Relaxed crystal structures

CaAg2Au4 (I4/mmm), relaxed in r2SCAN:
{"group": "I4/mmm", "cell": {"a": 7.14, "c": 5.374}, "sites": [["Ca", "2a", 0, 0, 0], ["Ag", "4d", 0, 0.5, 0.25], ["Au", "8h", 0.3028, 0.3028, 0]]}

CaCu2Au4 (I4/mmm), relaxed in r2SCAN:
{"group": "I4/mmm", "cell": {"a": 6.89, "c": 5.198}, "sites": [["Ca", "2a", 0, 0, 0], ["Cu", "4d", 0, 0.5, 0.25], ["Au", "8h", 0.2984, 0.2984, 0]]}

BaAg2Au4 (I4/mmm), relaxed in r2SCAN:
{"group": "I4/mmm", "cell": {"a": 7.351, "c": 5.502}, "sites": [["Ba", "2a", 0, 0, 0], ["Ag", "4d", 0, 0.5, 0.25], ["Au", "8h", 0.3059, 0.3059, 0]]}

YPd2Au4 (I4/mmm), relaxed in r2SCAN:
{"group": "I4/mmm", "cell": {"a": 6.937, "c": 5.357}, "sites": [["Y", "2a", 0, 0, 0], ["Pd", "4d", 0, 0.5, 0.25], ["Au", "8h", 0.3006, 0.3006, 0]]}

CaPt2Au4 (I4/mmm), relaxed in r2SCAN:
{"group": "I4/mmm", "cell": {"a": 6.896, "c": 5.461}, "sites": [["Ca", "2a", 0, 0, 0], ["Pt", "4d", 0, 0.5, 0.25], ["Au", "8h", 0.2978, 0.2978, 0]]}

CaPd2Au4 (I4/mmm), relaxed in PBEsol:
{"group": "I4/mmm", "cell": {"a": 6.867, "c": 5.347}, "sites": [["Ca", "2a", 0, 0, 0], ["Pd", "4d", 0, 0.5, 0.25], ["Au", "8h", 0.2992, 0.2992, 0]]}
